Relaxed point defects in AgI (I4/mmm)

Each is one defect in a periodic cell, named by the atoms that it adds and removes. Nearby atoms may have rearranged, and its site needn't be the most stable one. Unless it was free, the lattice is the bulk crystal's, which may come from another functional.

Ag in place of one I atom (Ag36I34, charge +2), relaxed in r2SCAN+rVV10:
70
Lattice="8.5898 -4.2949 0 4.2949 8.5898 0 2.1475 -2.1475 22.7098" pbc="T T T"
Ag 8.478 -4.225 0.009
Ag 4.404 -0.081 0.007
I 10.74 2.073 0.006
I 6.443 2.213 0.002
I 8.565 -4.184 2.823
Ag 6.446 -2.155 2.81
I 4.325 -0.122 2.819
I 8.473 -0.035 2.824
I 8.707 4.323 2.824
Ag 2.159 2.234 2.942
Ag 6.429 6.344 2.939
Ag 10.811 2.126 2.955
Ag 6.369 2.157 2.951
I 4.293 4.289 3.078
I 6.445 6.48 5.947
I 6.446 -2.143 5.987
I 2.138 2.118 5.953
I 6.477 2.136 5.95
I 10.699 2.158 5.954
Ag 4.287 -2.131 7.935
Ag 6.457 0.004 7.944
Ag 10.737 -0.013 7.892
Ag 4.311 2.152 7.894
Ag 12.867 2.156 7.889
Ag 6.444 4.311 7.877
Ag 10.721 4.299 7.946
Ag 8.592 -2.158 7.95
Ag 2.148 0.004 7.956
Ag 8.59 2.152 7.969
I 4.302 4.302 9.816
I 8.582 -4.318 9.861
I 4.305 0.025 9.856
I 8.616 -0.005 9.863
I 8.562 4.314 9.858
I 10.775 -2.162 12.844
I 6.449 -2.128 12.844
I 10.709 2.163 12.846
I 6.437 6.417 12.843
I 6.443 2.146 12.897
Ag 4.296 -2.151 14.747
Ag 8.607 -2.153 14.746
Ag 10.74 -0.001 14.733
Ag 2.157 -0.014 14.76
Ag 6.452 -0.01 14.813
Ag 4.295 2.14 14.829
Ag 12.873 2.15 14.75
Ag 8.595 2.152 14.826
Ag 6.435 4.301 14.813
Ag 10.734 4.307 14.766
I 8.594 -4.296 16.712
I 8.625 -0.025 16.746
I 12.851 0.021 16.746
I 4.286 -0.042 16.756
I 8.598 4.326 16.758
I 6.44 2.139 19.621
Ag 8.53 0.031 19.756
Ag 12.95 -0.038 19.755
Ag 4.287 0.099 19.762
Ag 8.597 4.18 19.759
Ag 8.589 -4.298 19.871
I 6.498 -2.281 19.904
I 10.638 -2.159 19.859
I 10.84 2.152 19.859
I 6.385 6.567 19.903
Ag 8.586 -4.3 22.695
Ag 10.64 -2.218 22.696
I 4.352 0.004 22.703
Ag 6.441 2.139 22.707
Ag 10.838 2.203 22.696
I 8.528 4.277 22.699

Ag in place of one I atom (Ag36I34, charge -2), loosely relaxed in r2SCAN+rVV10:
70
Lattice="8.5898 -4.2949 0 4.2949 8.5898 0 2.1475 -2.1475 22.7098" pbc="T T T"
Ag 4.197 -0.007 0.003
Ag 8.544 -0.005 0.03
I 2.087 2.162 0.017
I 6.379 -2.106 0.069
I 10.618 2.212 0.12
Ag 4.191 4.307 0.051
Ag 8.499 4.37 0.116
I 6.333 6.445 0.085
Ag 6.362 2.159 2.947
Ag 6.332 -2.13 2.985
Ag 2.051 2.157 2.97
Ag 6.367 6.462 2.989
I 8.503 -4.277 3.064
I 4.223 0.044 3.066
I 8.516 0.058 3.07
Ag 10.659 2.17 3.098
I 4.204 4.277 3.054
I 8.48 4.293 3.155
I 6.588 -2.136 5.982
I 6.248 6.509 5.999
I 10.493 -2.026 6.101
I 6.174 2.173 6.089
I 10.756 2.116 6.161
Ag 4.288 -2.185 7.574
Ag 8.426 2.11 7.766
Ag 6.382 -0.087 7.945
Ag 6.487 4.409 7.947
Ag 11.464 4.385 7.923
Ag 1.494 0.002 7.982
Ag 3.929 1.86 7.966
Ag 10.653 0 8.174
Ag 12.809 2.073 8.472
Ag 8.7 -2.135 8.857
I 8.837 4.328 9.568
I 4.125 -0.28 9.72
I 4.409 4.002 9.919
I 8.373 0.336 10.028
Ag 8.57 -4.457 10.394
I 10.264 -2.692 11.882
I 11.112 2.623 12.043
I 6.508 -2.01 13.024
I 6.56 6.275 12.971
I 6.186 2.164 13.111
Ag 10.664 -0.154 13.26
Ag 7.951 0.199 14.1
Ag 2.284 0.28 14.291
Ag 12.651 1.643 14.347
Ag 10.821 4.027 14.467
Ag 3.883 2.617 14.803
Ag 4.49 -2.251 14.951
Ag 6.359 4.244 15.056
Ag 9.701 -1.626 15.41
Ag 10.153 1.217 15.607
I 8.678 -4.184 16.291
I 4.179 0.149 16.441
I 8.775 3.928 16.506
I 12.796 0.305 16.954
I 8.009 0.003 17.096
Ag 4.347 0.005 19.536
Ag 8.578 -4.206 19.56
I 6.285 -2.242 19.737
I 10.711 -2.202 19.709
Ag 8.472 4.303 19.68
I 6.443 6.55 19.708
Ag 8.795 0.054 19.802
I 6.31 2.277 19.797
I 10.768 2.263 19.787
Ag 12.85 0.091 19.916
Ag 10.66 -6.401 22.702
I 8.518 0.007 22.659

Ag in place of one I atom (Ag36I34, charge +1, atomic moments summing to 0.7 μB), relaxed in r2SCAN+rVV10:
70
Lattice="8.5898 -4.2949 0 4.2949 8.5898 0 2.1475 -2.1475 22.7098" pbc="T T T"
Ag 8.441 -4.184 -0.001
Ag 8.457 -0.138 0.003
I 10.726 2.132 0.002
I 2.158 2.159 -0.002
I 6.455 2.165 0.002
Ag 4.293 4.294 0
Ag 8.724 4.431 0.004
Ag 6.442 -2.149 2.746
I 8.568 -4.237 2.9
I 4.312 -0.06 2.898
I 8.523 -0.029 2.933
Ag 10.75 2.114 2.944
Ag 2.169 2.175 2.943
Ag 6.422 2.172 2.944
I 8.654 4.323 2.936
Ag 6.414 6.413 2.941
I 4.291 4.294 3.063
I 6.449 -2.147 6.001
I 2.144 2.133 6
I 6.464 2.142 5.993
I 10.716 2.154 5.999
I 6.437 6.457 5.998
Ag 4.3 -2.138 7.941
Ag 10.735 -0.005 7.935
Ag 12.87 2.149 7.938
Ag 4.311 2.152 7.934
Ag 6.445 4.3 7.931
Ag 8.587 -2.151 7.963
Ag 2.147 0.003 7.972
Ag 6.453 -0.003 7.95
Ag 8.59 2.155 7.977
Ag 10.732 4.302 7.956
I 8.584 -4.303 9.889
I 4.309 0.01 9.879
I 8.603 0.001 9.889
I 4.297 4.295 9.868
I 8.578 4.311 9.882
I 10.754 -2.164 12.815
I 6.451 -2.143 12.813
I 6.444 2.136 12.837
I 10.722 2.158 12.817
I 6.433 6.431 12.812
Ag 4.295 -2.152 14.727
Ag 8.598 -2.157 14.741
Ag 10.737 -0.005 14.721
Ag 12.876 2.15 14.744
Ag 2.145 -0.011 14.751
Ag 6.451 -0.011 14.769
Ag 4.301 2.139 14.775
Ag 8.595 2.143 14.778
Ag 6.431 4.291 14.761
Ag 10.74 4.302 14.754
I 8.591 -4.297 16.699
I 4.293 -0.024 16.707
I 8.609 -0.018 16.707
I 12.868 0.006 16.704
I 8.589 4.308 16.703
I 6.444 2.139 19.644
I 6.468 -2.219 19.81
I 10.674 -2.17 19.781
Ag 4.313 0.031 19.765
Ag 8.576 0.031 19.764
Ag 12.905 -0.043 19.764
I 10.805 2.166 19.776
Ag 8.578 4.253 19.763
I 6.421 6.498 19.807
Ag 8.595 -4.305 19.914
Ag 8.59 -4.296 22.686
Ag 6.596 -2.261 22.707
I 8.578 4.275 22.707
